Relaxed surfaces of Ti3GeN2 (P63/mmc)

Miller indices refer to the conventional cell with roughly a = 3.0 Å, c = 17.8 Å. A slab's termination, or an adsorbate's site, needn't be the most stable one. Unless it was free, the lattice is the bulk crystal's, which may come from another functional.

A (10-10) slab with H added as an adsorbate (Ge16HN32Ti48), relaxed in RPBE with the first 48 atoms held:
97
Lattice="6.059 0 0 0 18.1194 0 0 0 27.8182" pbc="T T F"
Ge 0 4.53 6.142
Ge 3.03 4.53 6.142
Ti 1.515 2.402 7.134
Ti 4.544 2.402 7.134
Ti 1.515 6.658 7.134
Ti 4.544 6.658 7.134
N 0 1.18 7.783
N 3.03 1.18 7.783
N 0 7.88 7.783
N 3.03 7.88 7.783
Ge 1.515 4.53 8.709
Ge 4.544 4.53 8.709
Ti 1.515 0.075 8.829
Ti 4.544 0.075 8.829
Ti 1.515 8.984 8.829
Ti 4.544 8.984 8.829
Ti 0 2.416 9.598
Ti 3.03 2.416 9.598
Ti 0 6.644 9.598
Ti 3.03 6.644 9.598
N 0 10.302 9.598
N 3.03 10.302 9.598
N 0 16.878 9.598
N 3.03 16.878 9.598
N 1.515 1.242 10.473
N 4.544 1.242 10.473
N 1.515 7.818 10.473
N 4.544 7.818 10.473
Ti 1.515 11.475 10.473
Ti 4.544 11.475 10.473
Ti 1.515 15.704 10.473
Ti 4.544 15.704 10.473
Ti 0 0 11.347
Ti 3.03 0 11.347
Ge 0 4.53 11.347
Ge 3.03 4.53 11.347
Ti 0 9.06 11.347
Ti 3.03 9.06 11.347
Ge 0 13.59 11.347
Ge 3.03 13.59 11.347
Ti 1.515 2.416 12.222
Ti 4.544 2.416 12.222
Ti 1.515 6.644 12.222
Ti 4.544 6.644 12.222
N 1.515 10.302 12.222
N 4.544 10.302 12.222
N 1.515 16.878 12.222
N 4.544 16.878 12.222
Ti 0.001 11.472 13.112
Ti 3.028 11.472 13.112
Ti 0.001 15.707 13.112
Ti 3.028 15.707 13.112
N 0 1.269 13.156
N 3.029 1.269 13.156
N 0 7.791 13.156
N 3.029 7.791 13.156
Ti 1.515 9.085 13.944
Ti 4.544 9.083 13.938
Ge 4.544 13.59 13.949
Ti 1.515 18.094 13.944
Ti 4.544 18.097 13.938
Ge 1.515 13.59 13.975
Ge 1.515 4.53 14.3
Ge 4.544 4.53 14.294
N 0.002 10.308 14.834
N 3.027 10.308 14.834
N 0.002 16.872 14.834
N 3.027 16.872 14.834
Ti 0 2.306 14.91
Ti 3.03 2.306 14.91
Ti 0 6.754 14.91
Ti 3.03 6.754 14.91
Ti 1.515 11.508 15.696
Ti 4.544 11.484 15.671
Ti 1.515 15.671 15.696
Ti 4.544 15.695 15.671
N 1.515 1.224 15.795
N 4.544 1.224 15.794
N 1.515 7.836 15.795
N 4.544 7.835 15.794
Ti 0 9.186 16.512
Ti 3.03 9.186 16.512
Ti 0 17.993 16.512
Ti 3.03 17.993 16.512
Ge 3.047 13.59 16.572
Ge 6.041 13.59 16.572
N 1.515 10.312 17.528
N 4.544 10.298 17.542
N 1.515 16.868 17.528
N 4.544 16.881 17.542
Ti 0.001 11.533 18.166
Ti 3.028 11.533 18.166
Ti 0.001 15.647 18.166
Ti 3.028 15.647 18.166
Ge 4.544 13.59 19.157
Ge 1.515 13.59 19.555
H 1.515 13.59 21.139

A (10-10) slab with H added as an adsorbate (Ge16HN32Ti48), relaxed in RPBE with the first 48 atoms held:
97
Lattice="6.059 0 0 0 18.1194 0 0 0 27.8182" pbc="T T F"
Ge 0 4.53 6.142
Ge 3.03 4.53 6.142
Ti 1.515 2.402 7.134
Ti 4.544 2.402 7.134
Ti 1.515 6.658 7.134
Ti 4.544 6.658 7.134
N 0 1.18 7.783
N 3.03 1.18 7.783
N 0 7.88 7.783
N 3.03 7.88 7.783
Ge 1.515 4.53 8.709
Ge 4.544 4.53 8.709
Ti 1.515 0.075 8.829
Ti 4.544 0.075 8.829
Ti 1.515 8.984 8.829
Ti 4.544 8.984 8.829
Ti 0 2.416 9.598
Ti 3.03 2.416 9.598
Ti 0 6.644 9.598
Ti 3.03 6.644 9.598
N 0 10.302 9.598
N 3.03 10.302 9.598
N 0 16.878 9.598
N 3.03 16.878 9.598
N 1.515 1.242 10.473
N 4.544 1.242 10.473
N 1.515 7.818 10.473
N 4.544 7.818 10.473
Ti 1.515 11.475 10.473
Ti 4.544 11.475 10.473
Ti 1.515 15.704 10.473
Ti 4.544 15.704 10.473
Ti 0 0 11.347
Ti 3.03 0 11.347
Ge 0 4.53 11.347
Ge 3.03 4.53 11.347
Ti 0 9.06 11.347
Ti 3.03 9.06 11.347
Ge 0 13.59 11.347
Ge 3.03 13.59 11.347
Ti 1.515 2.416 12.222
Ti 4.544 2.416 12.222
Ti 1.515 6.644 12.222
Ti 4.544 6.644 12.222
N 1.515 10.302 12.222
N 4.544 10.302 12.222
N 1.515 16.878 12.222
N 4.544 16.878 12.222
Ti -0.001 11.477 13.125
Ti 3.03 11.477 13.125
Ti 3.03 15.705 13.124
Ti 6.058 15.705 13.124
N 0.001 1.262 13.153
N 3.029 1.262 13.153
N 0 7.796 13.151
N 3.029 7.796 13.151
Ti 1.515 9.089 13.94
Ti 4.544 9.089 13.936
Ti 1.515 18.085 13.945
Ti 4.544 18.092 13.946
Ge 1.515 13.594 13.979
Ge 4.544 13.59 13.982
Ge 1.515 4.531 14.264
Ge 4.544 4.531 14.28
N 3.03 10.314 14.842
N 6.058 10.314 14.842
N 0.006 16.858 14.85
N 3.024 16.858 14.85
Ti 0 2.32 14.889
Ti 3.03 2.32 14.889
Ti 0 6.746 14.893
Ti 3.029 6.746 14.893
Ti 1.515 11.513 15.706
Ti 4.544 11.509 15.713
Ti 1.515 15.682 15.731
Ti 4.544 15.677 15.713
N 1.515 1.241 15.784
N 4.544 1.238 15.771
N 1.515 7.821 15.779
N 4.544 7.82 15.78
Ti 3.03 9.161 16.495
Ti 6.058 9.161 16.495
Ti 0 18.019 16.492
Ti 3.029 18.019 16.492
Ge 0.011 13.627 16.703
Ge 3.018 13.627 16.703
N 4.544 16.942 17.428
N 1.515 10.25 17.534
N 4.544 10.258 17.534
N 1.515 16.899 17.584
Ti 0.008 11.448 18.185
Ti 3.022 11.448 18.185
Ti 3.115 15.8 18.346
Ti 5.973 15.8 18.346
Ge 4.544 13.508 19.195
Ge 1.515 13.603 19.233
H 4.544 16.182 19.644

A (10-10) slab with H added as an adsorbate (Ge16HN32Ti48), relaxed in RPBE with the first 48 atoms held:
97
Lattice="6.059 0 0 0 18.1194 0 0 0 27.8182" pbc="T T F"
Ge 0 4.53 6.142
Ge 3.03 4.53 6.142
Ti 1.515 2.402 7.134
Ti 4.544 2.402 7.134
Ti 1.515 6.658 7.134
Ti 4.544 6.658 7.134
N 0 1.18 7.783
N 3.03 1.18 7.783
N 0 7.88 7.783
N 3.03 7.88 7.783
Ge 1.515 4.53 8.709
Ge 4.544 4.53 8.709
Ti 1.515 0.075 8.829
Ti 4.544 0.075 8.829
Ti 1.515 8.984 8.829
Ti 4.544 8.984 8.829
Ti 0 2.416 9.598
Ti 3.03 2.416 9.598
Ti 0 6.644 9.598
Ti 3.03 6.644 9.598
N 0 10.302 9.598
N 3.03 10.302 9.598
N 0 16.878 9.598
N 3.03 16.878 9.598
N 1.515 1.242 10.473
N 4.544 1.242 10.473
N 1.515 7.818 10.473
N 4.544 7.818 10.473
Ti 1.515 11.475 10.473
Ti 4.544 11.475 10.473
Ti 1.515 15.704 10.473
Ti 4.544 15.704 10.473
Ti 0 0 11.347
Ti 3.03 0 11.347
Ge 0 4.53 11.347
Ge 3.03 4.53 11.347
Ti 0 9.06 11.347
Ti 3.03 9.06 11.347
Ge 0 13.59 11.347
Ge 3.03 13.59 11.347
Ti 1.515 2.416 12.222
Ti 4.544 2.416 12.222
Ti 1.515 6.644 12.222
Ti 4.544 6.644 12.222
N 1.515 10.302 12.222
N 4.544 10.302 12.222
N 1.515 16.878 12.222
N 4.544 16.878 12.222
Ti 0 11.478 13.122
Ti 3.03 11.474 13.118
Ti 0 15.705 13.122
Ti 3.029 15.707 13.117
N 0 1.263 13.156
N 3.03 1.265 13.156
N 0 7.796 13.152
N 3.03 7.795 13.153
Ti 1.515 9.089 13.94
Ti 4.544 9.089 13.94
Ti 1.515 18.086 13.947
Ti 4.544 18.086 13.947
Ge 1.514 13.591 13.977
Ge 4.545 13.591 13.977
Ge 1.518 4.531 14.276
Ge 4.541 4.531 14.276
N 0 10.308 14.836
N 3.03 10.314 14.842
N 0 16.869 14.849
N 3.03 16.863 14.84
Ti 0 2.315 14.897
Ti 3.029 2.311 14.901
Ti 0 6.747 14.897
Ti 3.029 6.753 14.901
Ti 1.511 11.503 15.7
Ti 4.548 11.503 15.7
Ti 1.516 15.68 15.705
Ti 4.543 15.68 15.705
N 1.514 1.237 15.783
N 4.545 1.238 15.783
N 1.514 7.826 15.785
N 4.545 7.826 15.785
Ti 0 9.163 16.498
Ti 3.03 9.177 16.508
Ti 0 18.024 16.506
Ti 3.03 18.008 16.504
Ge 3.03 13.601 16.59
Ge 0 13.63 16.705
N 1.522 10.274 17.536
N 4.537 10.274 17.536
N 1.522 16.908 17.521
N 4.537 16.908 17.521
Ti 0 11.441 18.194
Ti 3.03 11.525 18.162
Ti 3.029 15.668 18.171
Ti 0 15.881 18.393
Ge 1.396 13.594 19.211
Ge 4.663 13.595 19.211
H 0.004 16.722 19.941
